Relaxed surfaces of GaAlP2 (R3m)

Miller indices refer to the conventional cell with roughly a = 3.9 Å, c = 19.0 Å. A slab's termination, or an adsorbate's site, needn't be the most stable one. Unless it was free, the lattice is the bulk crystal's, which may come from another functional.

A (11-20) slab (7 Al, 7 Ga and 14 P atoms), relaxed in r2SCAN:
28
Lattice="6.6956 0 0 -2.232 6.3128 0 0 0 25.5374" pbc="T T F"
P 2.275 0.752 6.786
P 4.522 3.91 6.795
Al 2.484 2.978 7.396
Ga -1.982 6.134 7.4
Al 3.27 0.051 8.813
Ga 5.507 3.202 8.836
P 5.506 0.837 8.918
P 1.044 3.996 8.912
P 2.189 0.821 10.811
P 4.411 3.977 10.822
Ga 6.644 0.037 10.857
Al 2.168 3.194 10.852
Al 3.279 0.044 12.769
P 5.516 0.833 12.769
Ga 5.512 3.201 12.769
P 1.049 3.99 12.769
Ga 6.644 0.037 14.68
P 2.189 0.821 14.726
Al 2.168 3.194 14.685
P 4.411 3.977 14.716
P 5.506 0.837 16.619
P 1.044 3.996 16.625
Al 3.27 0.051 16.724
Ga 5.507 3.202 16.701
Al 2.484 2.978 18.141
Ga -1.982 6.134 18.137
P 4.522 3.91 18.742
P 2.275 0.752 18.751

A (01-18) slab (7 Al, 7 Ga and 14 P atoms), relaxed in r2SCAN with the first 12 atoms held:
28
Lattice="3.8658 0 0 0 10.934 0 0 0 25.5415" pbc="T T F"
P 0 1.365 10.838
Ga 1.933 2.733 10.84
P 0 6.833 10.84
Al 1.933 8.197 10.836
Ga 0 0 12.773
P 1.933 4.1 12.773
Al 0 5.464 12.769
P 1.933 9.566 12.771
P 0 1.366 14.706
Al 1.933 2.73 14.701
P 0 6.832 14.704
Ga 1.933 8.2 14.706
P 0 1.26 6.807
P 0 6.701 6.8
Al 1.933 2.373 7.397
Ga 1.933 7.834 7.398
Al 0 0.039 8.83
P 1.933 4.134 8.914
Ga 0 5.499 8.852
P 1.933 9.6 8.915
P 1.933 4.139 16.621
P 1.933 9.592 16.638
Al 0 0.028 16.697
Ga 0 5.509 16.707
Ga 1.933 2.376 18.131
Al 1.933 7.826 18.157
P 0 1.251 18.731
P 0 6.707 18.754

A (10-11) slab (10 Al, 10 Ga and 20 P atoms), relaxed in r2SCAN with the first 16 atoms held:
40
Lattice="6.6956 0 0 2.232 7.4024 0 0 0 29.1871" pbc="T T F"
P 3.348 1.009 11.915
P 4.464 4.711 11.915
Ga 1.116 1.682 12.327
Ga 2.232 5.384 12.327
P 6.694 0.001 13.564
P 7.809 3.702 13.564
Al 4.459 0.674 13.976
Al 5.575 4.376 13.976
P 4.464 2.692 15.212
P 5.58 6.393 15.212
Ga 2.232 3.365 15.624
Ga 3.348 7.066 15.624
P 1.114 1.683 16.86
P 2.23 5.384 16.86
Al 5.575 2.357 17.273
Al 6.691 6.058 17.273
P 5.886 1.093 6.857
P 6.519 3.275 6.878
Al 3.784 1.02 7.805
Al 4.78 4.469 7.809
P 4.536 6.715 8.488
P 3.183 3.062 8.681
Ga 6.693 0.11 8.918
Ga 7.606 3.664 9.008
P 7.816 5.751 10.137
P 6.675 1.989 10.328
Al 4.439 2.69 10.733
Al 5.59 6.4 10.682
P 4.521 0.658 18.525
P 5.615 4.361 18.499
Ga 2.262 1.348 18.891
Ga 3.392 5.015 18.925
P 2.2 3.387 20.117
P 3.371 7.039 20.101
Al 5.65 0.329 20.719
Al 6.635 4.052 20.674
Ga 3.525 2.252 21.678
Ga 5.071 7.281 21.691
P 5.759 2.328 21.985
P 6.889 5.981 21.974

A (01-15) slab (6 Al, 6 Ga and 12 P atoms), relaxed in r2SCAN with the first 8 atoms held:
24
Lattice="3.8658 0 0 1.9329 8.4252 0 0 0 28.0519" pbc="T T F"
Al 3.866 2.656 11.987
P 1.933 1.33 12.304
Ga 1.933 5.764 13.245
P 3.866 4.432 13.557
Al 1.933 0.439 14.495
P 1.933 7.538 14.812
Ga 3.866 3.547 15.753
P 1.933 2.215 16.065
P 1.928 5.593 7.072
Al 3.861 6.774 7.447
P 1.943 0.452 8.463
Ga 3.873 1.702 8.506
Al 1.938 4.911 9.344
P 3.873 3.598 9.78
Ga 3.873 7.966 10.794
P 1.939 6.621 10.991
Al 1.93 6.603 17.014
P 3.863 5.278 17.339
Ga 1.933 1.412 18.359
P 3.866 0.019 18.504
Al 3.865 4.342 19.62
P 1.932 3.022 19.983
Ga 1.933 7.051 20.375
P 3.866 6.112 21.218

A (01-15) slab (6 Al, 6 Ga and 12 P atoms), relaxed in r2SCAN with the first 8 atoms held:
24
Lattice="3.8658 0 0 1.9329 8.4252 0 0 0 28.0519" pbc="T T F"
Al 3.866 2.656 11.987
P 1.933 1.33 12.304
Ga 1.933 5.764 13.245
P 3.866 4.432 13.557
Al 1.933 0.439 14.495
P 1.933 7.538 14.812
Ga 3.866 3.547 15.753
P 1.933 2.215 16.065
P 1.932 5.579 7.05
Al 3.865 6.741 7.451
P 1.932 0.431 8.46
Ga 3.865 1.66 8.597
Al 1.933 4.917 9.324
P 3.866 3.598 9.78
Ga 3.865 7.96 10.8
P 1.933 6.615 10.987
Al 1.933 6.605 17.016
P 3.866 5.284 17.335
Ga 1.933 1.383 18.345
P 3.866 0.018 18.509
Al 3.866 4.363 19.629
P 1.933 3.069 19.903
Ga 1.933 7.049 20.386
P 3.866 6.127 21.234
